Relaxed surfaces of CdBeTe2 (I-42d)

Miller indices refer to the conventional cell with roughly a = 6.1 Å, c = 12.0 Å. A slab's termination, or an adsorbate's site, needn't be the most stable one. Unless it was free, the lattice is the bulk crystal's, which may come from another functional.

A (110) slab (6 Be, 6 Cd and 12 Te atoms), relaxed in r2SCAN+rVV10:
24
Lattice="7.3152 0 0 -2.1619 6.9884 0 0 0 25.6687" pbc="T T F"
Te 2.837 6.265 6.988
Te -0.146 2.475 7.435
Be 6.991 0.139 7.927
Cd 2.296 3.707 7.895
Te -1.017 5.917 9.359
Cd 1.628 6.931 9.441
Be -1.01 3.445 9.506
Te 3.983 2.719 9.868
Te 0.308 2.764 11.504
Be 2.657 3.445 11.806
Cd -2.076 6.956 11.781
Te 2.622 5.904 11.901
Te 3.703 2.41 13.767
Cd -0.995 3.462 13.888
Be 1.576 6.94 13.863
Te -0.773 6.258 14.164
Te 2.902 6.213 15.801
Cd 2.709 3.437 16.228
Be -2.091 6.94 16.162
Te 0.064 2.423 16.31
Be 5.91 3.633 17.741
Cd 3.377 0.213 17.774
Te -1.227 5.97 18.233
Te 3.918 2.771 18.681

A (102) slab (10 Be, 10 Cd and 20 Te atoms), relaxed in r2SCAN+rVV10:
40
Lattice="6.1398 0 0 0 17.013 0 0 0 23.3048" pbc="T T F"
Te 4.68 2.447 7.014
Te 4.913 6.366 7.211
Te 4.255 14.861 7.221
Te 4.495 10.285 7.457
Cd 5.783 0.061 7.837
Be 5.826 4.307 7.932
Cd 5.794 12.676 7.907
Be 5.832 8.405 8.005
Cd 3.25 2.074 9.418
Te 1.608 8.602 9.381
Be 3.207 14.792 9.418
Cd 3.229 6.297 9.464
Be 3.149 10.521 9.478
Te 1.943 12.664 9.471
Te 1.364 4.18 9.61
Te 1.69 16.734 9.675
Te 4.69 14.945 11.412
Cd 0.079 12.581 11.587
Be 0.134 16.845 11.58
Te 5.012 1.948 11.652
Be 0.134 4.064 11.725
Cd 0.079 8.328 11.718
Te 4.352 10.455 11.652
Te 4.69 5.964 11.893
Te 1.69 4.175 13.63
Te 1.364 16.729 13.695
Te 1.943 8.245 13.834
Be 3.149 10.389 13.826
Cd 3.229 14.612 13.841
Cd 3.25 1.822 13.887
Be 3.207 6.117 13.886
Te 1.608 12.308 13.924
Be 5.832 12.505 15.3
Cd 5.794 8.233 15.398
Be 5.826 16.603 15.373
Cd 5.783 3.836 15.468
Te 4.495 10.625 15.848
Te 4.255 6.049 16.084
Te 4.913 14.543 16.094
Te 4.68 1.45 16.291

A (103) slab (16 Be, 16 Cd and 32 Te atoms), relaxed in r2SCAN+rVV10 with the first 22 atoms held:
64
Lattice="11.3537 0 0 3.3203 11.8222 0 0 0 27.6081" pbc="T T F"
Te 4.066 3.641 11.571
Te 5.726 9.552 11.571
Be 5.41 1.669 12.151
Be 7.07 7.58 12.151
Te 7.75 2.287 12.564
Te 9.41 8.198 12.564
Be 9.426 0.541 12.977
Be 11.086 6.452 12.977
Te 11.6 1.525 13.556
Te 13.26 7.436 13.556
Cd 3.749 5.324 13.804
Cd 5.41 11.235 13.804
Te 4.596 0.623 14.217
Te 6.256 6.534 14.217
Cd 7.766 4.196 14.631
Cd 9.426 10.107 14.631
Te 10.439 5.04 14.879
Te 12.099 10.951 14.879
Be 11.783 3.068 15.458
Be 13.443 8.979 15.458
Te 2.769 3.686 15.871
Te 4.43 9.597 15.871
Te 4.772 3.601 7.409
Te 6.441 10.086 7.431
Cd 3.622 1.08 7.538
Te 9.21 2.304 8.131
Te 10.803 8.219 8.079
Cd 8.068 8.033 8.46
Cd 6.577 1.858 8.598
Te 3.056 6.838 8.957
Te 1.333 0.981 9.308
Be 12.084 6.621 9.279
Be 10.344 0.676 9.361
Be 4.507 4.949 9.527
Be 6.232 10.95 9.675
Te 6.81 6.079 10.103
Te 5.231 0.073 10.319
Cd 8.669 3.96 10.409
Cd 10.425 9.747 10.41
Te 11.196 5.142 10.929
Te 12.916 10.948 10.979
Cd 3.118 8.511 11.199
Cd 1.405 2.856 11.374
Be 4.424 1.945 16.236
Be 6.032 7.81 16.342
Te 8.301 8.787 16.842
Te 6.629 2.863 16.865
Cd 8.48 0.735 17.225
Cd 10.156 6.676 17.189
Te 11.039 1.946 17.522
Te 12.638 7.952 17.521
Te 3.745 0.344 18.039
Cd 2.929 5.676 17.971
Be 7.064 4.791 18.191
Cd 4.278 11.138 18.202
Be 8.875 10.561 18.297
Te 5.532 6.576 18.379
Be 10.945 3.782 19.041
Be 12.724 9.698 19.221
Te 9.099 5.206 19.351
Cd 2.803 2.392 19.473
Te 10.809 11.127 19.45
Te 1.507 4.548 20.274
Te 3.225 10.214 20.485
